Relaxed structures from a DFT study of an O vacancy near the interface of amorphous HfO2 on amorphous InGa3Zn2O8

They can include metastable forms and reference structures, such as a clean host or a free molecule. Learned potentials proposed many of the starting structures, and made any amorphous part.

A reaction's end (Ga30H2Hf40In10O159Zn20, charge +2), relaxed in r2SCAN:
261
Lattice="11 0 0 0 11 0 0 0 25.96" pbc="T T T"
O 6.314 8.383 0
Ga 0.863 4.862 0.203
O 0.619 1.335 0.361
Ga 1.814 9.358 0.542
O 4.515 5.744 0.72
O 4.277 10.992 0.669
O 0.558 8.038 0.809
O 3.452 8.46 0.912
Zn 4.765 1.893 0.992
O 10.266 5.841 0.952
In 9.729 2.442 1.081
O 7.682 9.967 1.332
Zn 7.274 0.858 1.722
O 1.825 5.518 1.692
O 7.177 5.866 1.709
Zn 7.082 7.972 1.786
In 9.771 9.821 1.828
O 1.02 10.367 1.92
Ga 1.388 1.295 2.111
O 6.221 2.614 2.141
Zn 5.715 4.569 2.065
Ga 4.497 9.77 2.095
O 3.144 2.021 2.172
Ga 0.492 6.78 2.278
O 9.035 7.783 2.337
O 0.582 3.037 2.368
In 3.455 6.774 2.446
O 9.329 0.865 2.466
O 8.897 3.723 2.549
Ga 8.886 5.606 2.529
Zn 2.607 3.837 2.673
O 5.237 8.071 2.843
O 5.755 0.051 2.988
O 1.683 7.86 3.179
O 4.234 4.882 3.343
O 3.326 10.149 3.473
Zn 7.559 2.863 3.617
O 10.571 5.799 3.568
Zn 4.027 0.995 3.691
Ga 1.476 9.676 3.709
Ga 0.141 4.062 3.873
O 10.296 9.637 3.991
O 1.15 0.755 4.053
O 8.154 6.031 4.303
In 10.067 0.784 4.49
In 9.066 7.926 4.49
Ga 6.738 10.632 4.461
O 1.875 4.272 4.553
Ga 5.476 7.851 4.684
O 7.107 8.87 4.697
O 3.48 6.894 4.823
O 8.011 0.951 4.936
O 10.203 2.94 5.001
O 6.618 3.511 5.117
Ga 3.459 5.041 5.1
O 3.651 1.932 5.269
Ga 7.196 5.159 5.563
O 1.611 9.38 5.586
O 5.872 6.407 5.715
O 5.853 0.244 5.963
In 1.876 1.2 6.01
Ga 2.766 8.07 6.013
Zn 5.061 2.841 6.122
O 4.57 8.691 6.301
O 9.735 7.875 6.464
O 10.791 0.316 6.586
Ga 7.428 1.107 6.748
Zn 10.995 9.312 6.671
Ga 10.382 3.367 6.766
O 4.071 4.493 6.76
Ga 4.736 10.37 7.092
O 10.458 5.133 7.177
O 1.013 2.658 7.276
O 7.87 5.147 7.316
O 3.033 0.007 7.419
Zn 5.642 7.254 7.39
O 6.269 2.288 7.594
O 9.033 2.312 7.574
Ga 9.047 6.591 7.601
O 2.048 7.45 7.609
O 8.27 10.755 7.79
Zn 0.931 5.921 7.915
Ga 9.868 0.645 8.199
O 7.386 7.616 8.205
Ga 4.18 4.641 8.622
O 5.746 10.305 8.608
In 7.61 3.563 8.725
O 0.414 9.713 8.659
Ga 7.43 9.381 8.829
Zn 1.79 2.597 8.939
O 4.517 6.655 8.854
Ga 2.187 10.308 8.897
O 3.734 2.871 9.129
Zn 5.395 1.517 9.164
O 10.154 6.807 9.187
O 2.332 5.415 9.341
Ga 2.828 7.386 9.342
O 5.885 4.591 9.579
O 3.387 9.143 9.681
O 1.82 0.757 9.924
Ga 10.685 8.563 9.938
O 9.836 1.013 10.04
O 8.946 9.27 10.084
O 7.04 2.078 10.2
In 6.26 6.597 10.196
O 8.797 4.072 10.467
O 6.435 8.779 10.478
Ga 9.457 5.786 10.634
O 1.307 7.643 10.567
O 4.692 0.645 10.674
Ga 4.883 9.841 10.685
O 1.306 3.131 10.784
Ga 8.222 0.942 11.009
H 4.825 3.884 10.975
Ga 1.595 4.939 10.976
Zn 0.38 0.32 11.086
In 3.179 1.903 11.199
O 8.092 6.8 11.17
O 10.881 5.199 11.632
O 4.134 3.781 11.671
Ga 7.981 8.763 11.651
Zn 7.237 3.519 11.752
O 0.046 9.508 11.806
O 5.095 6.682 11.925
In 10.305 3.02 12.076
O 7.754 10.639 12.218
Ga 1.147 8.044 12.402
O 8.337 2.064 12.542
O 2.249 5.877 12.461
O 4.788 9.475 12.474
Ga 4.052 5.386 12.553
O 0.02 1.182 12.806
H 6.408 4.286 12.841
O 2.873 0.836 12.927
Zn 5.827 8.03 13.22
O 10.77 7.271 13.356
O 7.749 8.208 13.378
Zn 10.295 10.33 13.432
O 1.246 3.488 13.502
Zn 3.567 10.15 13.678
O 9.69 4.166 13.758
Hf 0.339 5.359 13.809
O 2.349 8.422 13.772
Hf 7.434 0.769 14.099
Hf 1.635 1.69 14.201
O 4.28 5.343 14.379
Zn 9.001 7.382 14.552
O 5.778 2.05 14.69
O 8.91 10.62 14.784
Hf 3.292 7.113 14.943
O 0.527 10.677 14.95
O 5.068 8.005 15.011
Hf 5.507 3.971 15.166
O 8.542 2.098 15.323
O 1.706 5.804 15.279
O 6.104 10.627 15.292
O 3.189 2.499 15.488
O 7.185 4.961 15.474
O 10.051 5.899 15.509
O 3.165 10.638 15.528
Hf 8.998 4.085 15.717
O 0.613 1.924 15.952
Hf 9.968 0.808 16.126
Hf 4.617 0.94 16.144
O 7.993 7.82 16.207
Hf 1.4 9.562 16.413
Hf 6.266 8.897 16.493
O 2.739 7.9 16.671
O 10.978 8.018 16.709
O 10.921 4.039 16.933
Hf 0.581 6.069 16.988
O 5.295 4.026 17.084
Hf 1.897 2.975 17.191
O 10.444 10.349 17.48
O 5.976 1.268 17.613
O 5.494 7.245 17.577
O 8.424 4.307 17.652
Hf 6.855 5.683 17.839
Hf 9.194 8.481 17.779
O 9.515 1.755 17.893
O 3.52 1.871 17.918
O 2.128 4.879 17.948
O 5.038 9.785 17.945
O 7.653 9.818 17.86
O 2.225 10.2 18.009
Hf 3.714 8.181 18.533
O 1.077 1.897 18.672
O 8.237 6.887 18.717
O 10.735 5.798 18.843
Hf 5.304 2.865 18.851
Hf 10.067 3.631 18.864
O 1.699 7.636 19.069
Hf 6.464 0.002 19.248
Hf 10.107 0.404 19.298
Hf 2.716 0.588 19.428
O 6.092 4.812 19.418
O 10.145 8.501 19.572
O 3.845 6.473 19.651
O 6.964 2.132 19.805
Hf 1.78 5.705 19.9
O 4.686 0.993 20.022
O 8.859 4.524 20.2
O 3.345 9.499 20.152
O 0.816 10.838 20.235
O 8.393 10.838 20.156
O 0.695 3.988 20.309
O 9.883 2.096 20.445
O 4.208 3.473 20.449
Hf 9.476 6.491 20.464
Hf 0.97 8.823 20.599
O 6.179 9.785 20.938
O 2.39 1.687 21.196
Hf 4.735 5.358 21.197
Hf 7.653 3.286 21.317
O 0.408 6.813 21.265
O 8.097 7.702 21.334
Hf 0.569 2.37 21.534
O 2.655 5.616 21.722
Hf 8.134 9.645 21.84
Hf 4.418 9.089 21.912
O 6.645 4.92 21.971
O 5.314 7.206 22.011
O 10.298 9.511 21.957
Hf 4.239 2.066 22.064
O 2.314 8.449 22.171
O 9.139 5.682 22.426
O 4.253 0.01 22.545
O 6.255 2.172 22.513
O 4.253 4.02 22.916
Hf 7.25 6.684 22.943
O 8.728 2.833 22.961
O 0.485 3.53 23.133
Hf 1.642 6.767 23.093
O 0.434 0.975 23.223
O 7.21 8.718 23.496
O 8.688 10.776 23.515
Hf 10.69 10.189 23.778
Hf 9.65 4.419 23.907
O 3.183 1.752 24.047
O 0.326 8.217 23.961
O 4.293 8.953 24.037
Hf 7.117 2.208 24.426
O 3.121 6.378 24.397
O 0.323 5.809 24.522
O 5.813 5.978 24.462
Hf 3.921 10.889 24.578
O 6.071 0.325 24.7
Hf 1.267 2.211 24.664
O 8.516 6.526 24.695
Hf 4.146 4.495 24.821
O 1.91 10.303 24.942
O 8.037 3.924 25.097
Hf 7.5 9.977 25.164
O 5.429 3.012 25.413
Hf 10.199 7.374 25.4
Hf 4.652 7.469 25.359
O 10.678 3.509 25.529
O 2.332 3.846 25.492
O 9.61 9.422 25.529
Zn 7.208 5.498 25.81
O 8.214 1.268 25.89

A reaction's end (Ga30H2Hf40In10O159Zn20, charge +2), relaxed in r2SCAN:
261
Lattice="11 0 0 0 11 0 0 0 25.96" pbc="T T T"
O 6.318 8.376 0.01
Ga 0.869 4.842 0.209
O 0.618 1.306 0.341
Ga 1.829 9.33 0.538
O 4.517 5.731 0.721
O 4.284 10.97 0.652
O 0.62 7.968 0.773
O 10.271 5.813 0.946
O 3.47 8.445 0.914
Zn 4.767 1.874 0.984
In 9.723 2.427 1.075
O 7.691 9.947 1.346
Zn 7.277 0.844 1.732
O 1.837 5.488 1.699
O 7.187 5.862 1.705
Zn 7.096 7.96 1.801
In 9.78 9.821 1.839
O 1.019 10.335 1.903
Ga 1.391 1.276 2.096
O 6.221 2.596 2.138
Zn 5.732 4.556 2.09
Ga 4.508 9.75 2.089
O 3.147 2.003 2.154
Ga 0.507 6.759 2.276
O 9.078 7.773 2.314
O 0.583 3.015 2.354
O 9.334 0.859 2.469
O 8.892 3.705 2.539
Ga 8.9 5.585 2.522
In 3.465 6.75 2.469
Zn 2.633 3.816 2.683
O 5.239 8.051 2.86
O 5.767 0.031 2.981
O 1.694 7.845 3.175
O 4.25 4.868 3.359
O 3.333 10.146 3.453
Zn 7.57 2.838 3.618
O 10.587 5.772 3.562
Zn 4.051 0.988 3.671
Ga 1.491 9.659 3.707
Ga 0.168 4.04 3.872
O 1.169 0.736 4.029
O 10.32 9.629 3.988
O 8.16 6.044 4.271
In 10.09 0.781 4.499
In 9.096 7.918 4.479
Ga 6.754 10.611 4.454
O 1.902 4.234 4.551
Ga 5.496 7.838 4.701
O 7.133 8.85 4.671
O 3.473 6.857 4.849
O 8.028 0.933 4.931
O 10.23 2.931 5.006
O 6.618 3.529 5.084
Ga 3.476 5.006 5.138
O 3.7 1.913 5.255
Ga 7.224 5.161 5.54
O 1.65 9.369 5.585
O 5.892 6.395 5.728
O 5.89 0.185 5.976
In 1.924 1.159 5.983
Ga 2.774 8.036 6.046
Zn 5.094 2.834 6.131
O 4.589 8.651 6.321
O 9.76 7.878 6.453
O 10.819 0.297 6.56
Zn 0.032 9.302 6.671
Ga 7.479 1.046 6.753
Ga 10.474 3.34 6.776
O 4.098 4.466 6.804
Ga 4.753 10.329 7.099
O 1.108 2.622 7.247
O 10.509 5.109 7.195
O 7.937 5.158 7.266
O 3.064 0.004 7.428
Zn 5.641 7.189 7.423
O 6.339 2.268 7.549
O 9.128 2.271 7.58
Ga 9.112 6.587 7.596
O 2.042 7.466 7.645
O 8.326 10.712 7.807
Zn 0.944 5.899 8.017
Ga 9.942 0.585 8.226
O 7.401 7.591 8.237
In 7.725 3.559 8.646
O 5.792 10.32 8.608
Ga 4.235 4.6 8.698
O 0.419 9.819 8.677
Zn 1.813 2.465 8.948
O 4.533 6.6 8.91
Ga 7.467 9.356 8.861
Ga 2.227 10.306 8.919
Zn 5.542 1.39 9.116
O 3.788 2.803 9.14
O 10.216 6.865 9.172
O 2.31 5.4 9.372
Ga 2.835 7.359 9.376
O 6.022 4.565 9.498
O 3.482 9.131 9.58
O 2.045 0.738 10.037
O 7.198 1.996 10.046
Ga 10.748 8.658 10.006
O 9.904 0.943 10.076
O 8.969 9.267 10.138
In 6.358 6.546 10.183
O 0.824 3.044 10.539
O 8.813 4.139 10.488
O 6.446 8.761 10.511
Ga 9.572 5.834 10.629
O 1.377 7.799 10.589
Ga 4.888 9.803 10.687
O 4.97 0.63 10.794
Ga 8.277 0.863 10.995
Ga 1.635 4.625 10.959
Zn 0.523 0.495 11.161
In 3.504 1.988 11.154
O 8.177 6.806 11.201
Zn 6.992 3.395 11.495
O 3.331 4.071 11.528
O 0.072 5.392 11.613
Ga 7.987 8.727 11.695
O 0.155 9.63 11.838
O 5.237 6.588 11.925
In 10.161 3.069 11.976
O 7.753 10.616 12.23
O 4.501 9.32 12.42
O 8.243 2.081 12.488
H 5.865 3.853 12.483
Ga 4.009 5.43 12.471
Ga 1.237 8.11 12.478
O 2.354 6.437 12.842
O 2.944 1.073 12.903
O 0.029 1.31 12.891
Zn 5.739 8.03 13.199
O 1.287 3.715 13.31
O 10.719 7.423 13.367
O 7.657 8.181 13.415
Zn 10.311 10.393 13.419
Zn 3.473 10.299 13.604
O 9.684 4.245 13.672
Hf 0.303 5.5 13.767
Hf 7.425 0.821 14.06
Hf 1.665 1.991 14.096
H 7.064 5.12 14.127
O 2.152 8.682 14.107
O 4.294 5.29 14.294
Zn 9.069 7.55 14.565
O 8.862 10.658 14.746
O 5.704 1.901 14.808
Hf 3.184 7.015 14.791
O 7.048 4.676 14.986
O 4.982 7.895 14.991
O 0.343 10.607 15.066
O 6.159 10.481 15.232
O 8.568 2.116 15.27
Hf 5.046 3.726 15.276
O 1.645 5.719 15.31
O 3.055 10.879 15.416
O 3.133 2.896 15.468
O 10.03 5.936 15.48
Hf 9.015 4.091 15.643
O 0.63 1.977 15.839
Hf 9.959 0.816 16.093
O 8.021 7.797 16.224
Hf 1.524 9.482 16.166
Hf 4.756 0.549 16.292
Hf 6.238 8.754 16.407
O 2.668 7.725 16.635
O 10.936 8.101 16.73
O 10.872 4.068 16.922
Hf 0.565 6.161 16.982
O 5.373 4.082 17.15
Hf 1.839 2.997 17.19
O 8.271 4.451 17.456
O 4.779 9.822 17.499
O 5.458 7.259 17.645
O 10.04 10.417 17.561
O 6.041 1.239 17.698
Hf 9.12 8.531 17.834
O 3.502 1.858 17.865
O 9.513 1.898 17.859
O 2.129 10.154 17.896
O 2.083 4.871 17.967
Hf 6.77 5.71 18.049
O 7.4 9.672 17.983
Hf 3.621 8.144 18.464
O 1.029 1.819 18.637
Hf 10.014 3.706 18.836
O 10.677 5.811 18.819
O 8.152 6.932 18.808
Hf 5.265 2.828 18.875
O 1.651 7.614 19.062
Hf 10.145 0.534 19.262
Hf 6.559 0.057 19.356
Hf 2.69 0.526 19.352
O 6.025 4.776 19.558
O 10.104 8.43 19.606
O 3.795 6.452 19.654
O 6.956 2.148 19.86
Hf 1.757 5.7 19.898
O 4.675 0.967 19.992
O 3.433 9.493 20.042
O 8.713 4.561 20.073
O 0.803 10.795 20.187
O 8.46 10.861 20.176
O 0.648 3.983 20.257
O 9.837 2.181 20.471
O 4.15 3.441 20.457
Hf 9.448 6.481 20.462
Hf 0.886 8.799 20.595
O 6.22 9.803 20.982
O 2.361 1.65 21.139
Hf 4.687 5.328 21.239
O 0.381 6.782 21.282
Hf 7.66 3.314 21.363
O 8.124 7.693 21.394
Hf 0.563 2.386 21.526
O 2.616 5.578 21.731
Hf 4.409 9.068 21.873
Hf 8.168 9.641 21.876
O 6.599 4.9 22.039
O 5.314 7.196 21.997
O 10.319 9.495 21.98
Hf 4.204 2.036 22.053
O 2.319 8.431 22.101
O 9.093 5.556 22.366
O 6.229 2.168 22.511
O 4.226 10.98 22.517
O 4.217 3.995 22.928
O 8.701 2.807 23.009
Hf 7.241 6.662 22.951
O 0.48 3.527 23.125
Hf 1.642 6.761 23.093
O 0.437 0.968 23.206
O 7.248 8.701 23.529
O 8.719 10.764 23.538
Hf 10.723 10.18 23.804
Hf 9.629 4.415 23.939
O 3.171 1.718 24.027
O 0.335 8.201 23.961
O 4.297 8.927 24.011
Hf 7.101 2.186 24.429
O 3.127 6.371 24.389
O 0.326 5.791 24.516
O 5.818 5.974 24.474
Hf 3.925 10.86 24.56
O 6.068 0.298 24.673
Hf 1.264 2.2 24.654
O 8.557 6.444 24.658
Hf 4.143 4.489 24.834
O 1.907 10.269 24.928
O 8.037 3.883 25.15
Hf 7.512 9.975 25.183
O 5.415 2.992 25.405
Hf 10.21 7.358 25.408
Hf 4.657 7.464 25.366
O 10.685 3.487 25.525
O 2.333 3.827 25.487
O 9.633 9.4 25.547
Zn 7.207 5.474 25.814
O 8.198 1.224 25.889

A reaction's end (Ga30H2Hf40In10O159Zn20, charge +2), relaxed in r2SCAN:
261
Lattice="11 0 0 0 11 0 0 0 25.96" pbc="T T T"
O 6.306 8.401 0.004
Ga 0.865 4.871 0.197
O 0.63 1.343 0.355
Ga 1.819 9.367 0.538
O 4.518 5.755 0.718
O 4.278 10.989 0.658
O 0.559 8.046 0.812
O 10.272 5.846 0.945
O 3.452 8.463 0.914
Zn 4.768 1.891 0.982
In 9.745 2.436 1.088
O 7.695 9.967 1.331
Zn 7.285 0.856 1.731
O 1.833 5.511 1.689
O 7.178 5.868 1.709
Zn 7.082 7.975 1.794
In 9.782 9.815 1.836
O 1.028 10.367 1.918
Ga 1.401 1.289 2.113
O 6.221 2.605 2.136
Zn 5.723 4.567 2.074
Ga 4.499 9.763 2.093
O 3.154 2.021 2.167
Ga 0.506 6.776 2.277
O 9.04 7.779 2.332
O 0.591 3.027 2.378
O 9.339 0.86 2.472
O 8.895 3.719 2.536
Ga 8.895 5.602 2.521
In 3.469 6.758 2.464
Zn 2.623 3.833 2.689
O 5.233 8.06 2.864
O 5.77 0.035 2.986
O 1.703 7.849 3.179
O 4.25 4.87 3.36
O 3.334 10.158 3.468
Zn 7.563 2.863 3.609
O 10.585 5.788 3.562
Zn 4.063 1.001 3.677
Ga 1.493 9.661 3.716
Ga 0.164 4.056 3.889
O 10.322 9.617 3.99
O 1.163 0.733 4.05
O 8.164 6.025 4.288
In 10.082 0.771 4.502
In 9.084 7.911 4.492
Ga 6.744 10.596 4.461
O 1.9 4.261 4.564
Ga 5.482 7.817 4.711
O 7.118 8.835 4.689
O 8.024 0.903 4.948
O 3.489 6.859 4.853
O 10.223 2.929 5.007
O 6.629 3.502 5.108
Ga 3.489 5.004 5.149
O 3.693 1.918 5.264
Ga 7.228 5.14 5.555
O 1.65 9.352 5.599
O 5.891 6.371 5.735
O 5.871 0.167 5.985
In 1.93 1.131 5.989
Ga 2.777 8.021 6.061
Zn 5.09 2.823 6.15
O 4.592 8.627 6.352
O 9.752 7.853 6.468
O 10.808 0.268 6.571
Zn 0.025 9.274 6.678
Ga 7.447 1.028 6.758
Ga 10.462 3.32 6.779
O 4.097 4.454 6.826
Ga 4.762 10.304 7.13
O 1.094 2.59 7.249
O 10.511 5.086 7.206
O 7.932 5.13 7.288
Zn 5.645 7.155 7.437
O 3.067 10.98 7.438
O 6.32 2.243 7.578
O 9.107 2.261 7.579
Ga 9.112 6.557 7.614
O 2.059 7.41 7.653
O 8.298 10.688 7.808
Zn 0.968 5.84 8.019
Ga 9.903 0.577 8.197
O 7.402 7.562 8.254
In 7.707 3.532 8.671
Ga 4.234 4.559 8.731
O 0.435 9.743 8.684
O 5.787 10.305 8.65
Zn 1.837 2.405 8.928
O 4.548 6.559 8.93
Ga 7.467 9.326 8.88
Ga 2.235 10.237 8.909
Zn 5.496 1.401 9.167
O 3.79 2.752 9.163
O 10.219 6.812 9.195
O 2.333 5.339 9.382
Ga 2.849 7.309 9.388
O 6.02 4.527 9.555
O 3.494 9.079 9.578
O 2.039 0.654 10.042
O 9.868 0.92 10.039
Ga 10.754 8.578 9.997
O 7.158 1.999 10.094
O 8.983 9.221 10.143
In 6.356 6.517 10.213
O 8.831 4.101 10.511
O 6.455 8.722 10.53
O 0.929 2.95 10.571
O 1.387 7.719 10.601
Ga 9.595 5.796 10.674
Ga 4.892 9.775 10.691
O 4.924 0.605 10.837
Ga 8.261 0.857 10.999
Ga 1.693 4.558 10.983
Zn 0.46 0.375 11.066
In 3.401 1.916 11.2
O 8.187 6.763 11.229
O 3.409 4.028 11.54
Zn 7.055 3.412 11.567
O 0.1 5.272 11.618
Ga 8.011 8.677 11.705
O 0.153 9.546 11.85
In 10.197 3.033 11.966
O 5.24 6.533 11.961
O 7.739 10.575 12.209
O 4.492 9.252 12.411
O 8.262 2.038 12.504
Ga 4.016 5.383 12.538
Ga 1.209 8.014 12.485
H 6.02 3.915 12.671
O 0.016 1.218 12.771
O 2.377 6.363 12.897
O 3.087 1.078 13.077
Zn 5.746 7.972 13.216
O 1.363 3.625 13.306
O 10.691 7.282 13.316
O 7.66 8.192 13.443
Zn 10.433 10.349 13.454
O 9.783 4.138 13.723
Zn 3.498 10.186 13.653
Hf 0.363 5.422 13.799
H 4.713 1.844 13.916
Hf 7.453 0.658 14.035
Hf 1.527 1.864 14.117
O 2.062 8.62 14.116
O 4.343 5.268 14.381
O 5.46 2.002 14.542
Zn 8.888 7.251 14.58
O 8.968 10.614 14.715
Hf 3.183 7.023 14.843
O 4.965 7.945 15.009
Hf 5.72 4.043 15.067
O 7.41 4.921 15.136
O 0.56 10.908 15.058
O 8.336 2.065 15.294
O 6.099 10.659 15.256
O 1.695 5.653 15.369
O 10.095 5.896 15.511
O 3.247 10.465 15.535
O 2.919 2.287 15.609
O 0.206 2.346 15.658
Hf 9.174 4.003 15.712
Hf 9.898 0.886 16.091
Hf 1.464 9.513 16.228
Hf 4.496 0.797 16.338
O 7.894 7.758 16.268
Hf 6.182 8.908 16.441
O 2.621 7.734 16.67
O 10.91 8.104 16.684
O 5.46 4.114 16.982
Hf 0.636 6.205 17.04
O 10.94 4.166 17.083
Hf 1.767 3.03 17.172
O 10.195 10.431 17.48
O 5.99 1.354 17.595
O 8.385 4.446 17.551
O 5.436 7.378 17.653
O 4.867 9.988 17.733
O 9.46 1.91 17.841
Hf 9.128 8.551 17.782
Hf 6.853 5.809 17.879
O 7.496 9.796 17.869
O 2.156 10.167 17.921
O 3.498 1.961 17.973
O 2.162 4.881 18.011
O 0.999 1.772 18.508
Hf 3.618 8.219 18.485
Hf 5.291 2.954 18.801
O 8.196 6.97 18.786
Hf 9.976 3.743 18.884
O 10.705 5.866 18.879
O 1.63 7.639 19.044
Hf 6.465 0.09 19.25
Hf 10.108 0.515 19.233
Hf 2.695 0.567 19.388
O 6.018 4.918 19.395
O 10.109 8.53 19.565
O 3.789 6.56 19.686
O 6.935 2.212 19.794
Hf 1.753 5.718 19.912
O 4.677 1.011 19.999
O 3.326 9.547 20.094
O 8.396 10.898 20.12
O 8.75 4.616 20.179
O 0.778 10.871 20.21
O 0.67 3.975 20.259
O 9.841 2.176 20.435
O 4.23 3.506 20.443
Hf 9.454 6.551 20.482
Hf 0.909 8.852 20.583
O 6.171 9.826 20.907
O 2.365 1.724 21.116
Hf 4.71 5.4 21.194
Hf 7.63 3.32 21.342
O 0.387 6.847 21.286
O 8.084 7.75 21.36
Hf 0.539 2.385 21.531
O 2.626 5.613 21.733
Hf 8.119 9.696 21.826
Hf 4.398 9.109 21.882
Hf 4.223 2.085 22.029
O 6.617 4.954 21.969
O 5.306 7.241 22.014
O 10.287 9.527 21.955
O 2.309 8.474 22.126
O 9.114 5.692 22.429
O 4.232 0.025 22.518
O 6.239 2.191 22.507
O 4.239 4.034 22.909
O 8.718 2.848 22.967
Hf 7.234 6.718 22.952
O 0.471 3.546 23.119
Hf 1.64 6.801 23.09
O 0.433 0.987 23.207
O 7.202 8.757 23.493
O 8.685 10.806 23.508
Hf 10.685 10.204 23.777
Hf 9.638 4.441 23.915
O 3.169 1.761 24.017
O 0.33 8.24 23.962
O 4.287 8.968 24.015
Hf 7.109 2.22 24.429
O 3.115 6.399 24.394
O 0.318 5.825 24.513
O 5.805 6 24.459
Hf 3.919 10.903 24.562
O 6.066 0.339 24.688
Hf 1.264 2.224 24.656
O 8.509 6.553 24.701
Hf 4.144 4.512 24.812
O 1.911 10.312 24.936
O 8.021 3.945 25.091
Hf 7.499 9.995 25.166
O 5.418 3.021 25.406
Hf 10.2 7.389 25.402
Hf 4.642 7.491 25.359
O 10.674 3.517 25.524
O 2.327 3.858 25.473
O 9.611 9.437 25.52
Zn 7.196 5.518 25.81
O 8.209 1.278 25.89
